Relaxed structures from a DFT study of gaseous TiCl2Br; name: bromodichlorotitanium

They can include metastable forms and fragments. An ion may have rearranged or come apart. Learned potentials proposed many of the starting structures.

The neutral form of TiCl2Br (1 Br, 2 Cl and 1 Ti atoms, doublet), relaxed in ωB97X-D3(BJ):
4
pbc="F F F"
Ti -0.016 -0.014 0.033
Cl -2.102 -0.678 0.011
Cl 1.157 -0.128 1.876
Br 0.961 0.82 -1.92

The cation of TiCl2Br (1 Br, 2 Cl and 1 Ti atoms, charge +1, singlet), relaxed in ωB97X-D3(BJ):
4
pbc="F F F"
Ti -0.163 0.396 0.145
Cl -1.855 -0.836 0.019
Cl 1.158 -0.192 1.664
Br 0.861 0.632 -1.828

The anion of TiCl2Br (1 Br, 2 Cl and 1 Ti atoms, charge -1, triplet), relaxed in ωB97X-D3(BJ):
4
pbc="F F F"
Ti 0.012 -0.018 0.098
Cl -2.22 -0.7 -0.066
Cl 1.306 -0.182 2.025
Br 0.902 0.901 -2.057
